Relaxed point defects in HfN (P63/mmc)

Each is one defect in a periodic cell, named by the atoms that it adds and removes. Nearby atoms may have rearranged, and its site needn't be the most stable one. Unless it was free, the lattice is the bulk crystal's, which may come from another functional.

Cu in place of one Hf atom (CuHf53N54), relaxed in r2SCAN:
108
Lattice="-9.5332 0 0 4.7666 -8.256 0 0 0 15.9339" pbc="T T T"
N -1.591 -8.255 0.004
N 1.591 -8.255 0.004
N -4.767 -2.755 0.004
Hf -1.642 -6.426 1.34
Hf 1.642 -6.426 1.34
Hf -6.325 -3.713 1.34
Hf -3.208 -3.713 1.34
Hf 0 -3.669 1.308
Hf -7.967 -0.87 1.34
Hf -4.767 -0.917 1.346
Hf -1.566 -0.87 1.34
Cu -4.767 -6.421 1.647
N -3.144 -7.358 2.605
N 3.144 -7.358 2.605
N 0 -7.321 2.568
N -1.592 -4.589 2.582
N 1.592 -4.589 2.582
N -4.767 -4.548 2.605
N -6.371 -1.844 2.568
N -3.162 -1.844 2.568
N 0 -1.831 2.582
Hf -4.767 -8.242 3.967
Hf -6.344 -5.511 3.967
Hf -3.189 -5.511 3.967
Hf 0 -5.495 3.969
Hf -1.581 -2.756 3.969
Hf 1.581 -2.756 3.969
Hf -4.767 -2.729 3.995
Hf -6.335 -0.012 3.995
Hf -3.198 -0.012 3.995
N -3.172 -7.342 5.375
N 0 -7.335 5.37
N 3.172 -7.342 5.375
N -4.767 -4.58 5.375
N -1.59 -4.587 5.377
N 1.59 -4.587 5.377
N -6.358 -1.836 5.37
N -3.175 -1.836 5.37
N 0 -1.833 5.377
Hf -4.767 -6.421 6.638
Hf -1.585 -6.42 6.631
Hf 1.585 -6.42 6.631
Hf -6.359 -3.667 6.631
Hf -3.174 -3.667 6.631
Hf 0 -3.669 6.647
Hf -7.944 -0.922 6.631
Hf -1.59 -0.922 6.631
Hf -4.767 -0.917 6.664
N -4.767 -8.253 7.96
N -1.597 -8.251 7.963
N 1.597 -8.251 7.963
N -6.353 -5.505 7.96
N -3.18 -5.505 7.96
N 0 -5.508 7.965
N -7.941 -2.75 7.965
N -4.767 -2.761 7.963
N -1.592 -2.75 7.965
Hf -3.174 -7.341 9.289
Hf 0 -7.338 9.285
Hf 3.174 -7.341 9.289
Hf -4.767 -4.582 9.289
Hf -1.59 -4.587 9.28
Hf 1.59 -4.587 9.28
Hf -6.356 -1.835 9.285
Hf -3.177 -1.835 9.285
Hf 0 -1.833 9.28
N -4.767 -6.421 10.553
N -1.591 -6.419 10.563
N 1.591 -6.419 10.563
N -6.356 -3.672 10.563
N -3.177 -3.672 10.563
N 0 -3.669 10.553
N -7.947 -0.917 10.563
N -4.767 -0.917 10.561
N -1.586 -0.917 10.563
Hf 0 -5.512 11.95
Hf -7.938 -2.748 11.95
Hf -1.596 -2.748 11.95
Hf -4.767 -8.251 11.958
Hf -1.59 -8.255 11.957
Hf 1.59 -8.255 11.957
Hf -6.351 -5.507 11.958
Hf -3.182 -5.507 11.958
Hf -4.767 -2.754 11.957
N -4.767 -6.421 13.347
N 0 -3.669 13.314
N -1.598 -6.431 13.354
N 1.598 -6.431 13.354
N -6.343 -3.673 13.354
N -3.19 -3.673 13.354
N -7.941 -0.905 13.354
N -4.767 -0.917 13.357
N -1.592 -0.905 13.354
Hf -3.197 -7.328 14.641
Hf 0 -7.333 14.61
Hf 3.197 -7.328 14.641
Hf -4.767 -4.609 14.641
Hf -1.573 -4.578 14.55
Hf 1.573 -4.578 14.55
Hf 0 -1.853 14.55
Hf -6.361 -1.838 14.61
Hf -3.173 -1.838 14.61
N -3.11 -5.465 15.874
N 0 -5.502 15.929
N 3.11 -5.465 15.874
N -1.587 -2.753 15.929
N 1.587 -2.753 15.929
N 0 -0.079 15.874

Cu in place of one N atom (CuHf54N53), relaxed in r2SCAN:
108
Lattice="-9.5332 0 0 4.7666 -8.256 0 0 0 15.9339" pbc="T T T"
N -4.765 -8.255 0.006
N -1.592 -8.25 0.015
N 1.597 -8.251 0.016
N -6.354 -5.503 0.006
N -3.174 -5.502 0.005
N 0.002 -5.509 0.018
N -4.763 -2.757 0.015
N -7.937 -2.748 0.018
N -1.593 -2.748 0.018
Hf -4.764 -6.42 1.324
Hf -1.592 -6.416 1.331
Hf 1.596 -6.415 1.33
Hf -6.355 -3.674 1.329
Hf -3.174 -3.674 1.331
Hf 0.003 -3.668 1.323
Hf -7.948 -0.915 1.329
Hf -4.765 -0.916 1.33
Hf -1.58 -0.914 1.33
N -3.174 -7.338 2.592
N 0.002 -7.34 2.586
N 3.179 -7.338 2.592
N -4.764 -4.584 2.592
N -1.585 -4.584 2.59
N 1.59 -4.584 2.59
N -6.351 -1.832 2.587
N -3.178 -1.832 2.586
N 0.002 -1.835 2.59
Hf -4.764 -8.252 3.982
Hf -1.588 -8.254 3.978
Hf 1.593 -8.254 3.978
Hf -6.351 -5.504 3.982
Hf -3.178 -5.504 3.982
Hf 0.002 -5.502 3.975
Hf -7.943 -2.751 3.975
Hf -4.764 -2.753 3.978
Hf -1.586 -2.751 3.975
N -3.182 -7.334 5.366
N 0.002 -7.329 5.372
N 3.186 -7.334 5.366
N -4.764 -4.593 5.366
N -1.582 -4.583 5.37
N 1.587 -4.583 5.37
N -6.361 -1.838 5.372
N -3.168 -1.838 5.372
N 0.002 -1.838 5.37
Hf -1.6 -6.418 6.624
Hf 1.605 -6.418 6.625
Hf -6.348 -3.681 6.625
Hf -3.181 -3.681 6.624
Hf 0.003 -3.668 6.639
Hf -7.951 -0.905 6.625
Hf -4.764 -0.916 6.592
Hf -1.578 -0.905 6.625
Hf -4.765 -6.42 6.682
N -3.138 -5.481 7.933
N 3.143 -5.481 7.933
N -4.764 -2.714 7.928
N -6.321 -0.017 7.928
N -3.207 -0.017 7.927
N 0.002 -0.042 7.933
N 0.002 -5.499 7.951
N -1.584 -2.753 7.951
N 1.587 -2.753 7.952
Hf -3.122 -7.368 9.235
Hf 3.126 -7.368 9.235
Hf -4.764 -4.524 9.235
Hf 0.002 -7.317 9.294
Hf -1.607 -4.597 9.297
Hf 1.612 -4.597 9.297
Hf -6.371 -1.844 9.293
Hf -3.158 -1.843 9.294
Hf 0.003 -1.809 9.297
N 0.002 -3.668 10.526
N -4.764 -0.916 10.546
N -1.536 -6.42 10.565
N 1.541 -6.42 10.565
N -6.378 -3.624 10.566
N -3.15 -3.624 10.565
N -7.917 -0.959 10.566
N -1.612 -0.959 10.565
Cu -4.765 -6.42 10.738
Hf -4.764 -2.749 11.943
Hf -6.352 0.001 11.943
Hf -3.176 0.001 11.943
Hf 0.002 -5.484 11.959
Hf -3.012 -5.408 11.998
Hf 3.016 -5.408 11.998
Hf -1.57 -2.76 11.959
Hf 1.574 -2.76 11.959
Hf 0.002 -0.188 11.998
N -4.764 -0.916 13.327
N -1.569 -6.451 13.37
N 1.573 -6.45 13.37
N -4.764 -6.42 13.369
N 0.002 -3.668 13.364
N -6.335 -3.637 13.369
N -3.193 -3.638 13.37
N -7.906 -0.916 13.369
N -1.622 -0.917 13.37
Hf -3.183 -7.334 14.612
Hf 0.002 -7.342 14.612
Hf 3.188 -7.333 14.61
Hf -4.765 -4.594 14.612
Hf -1.584 -4.584 14.626
Hf 1.59 -4.583 14.627
Hf -6.35 -1.832 14.613
Hf -3.18 -1.831 14.612
Hf 0.003 -1.836 14.627
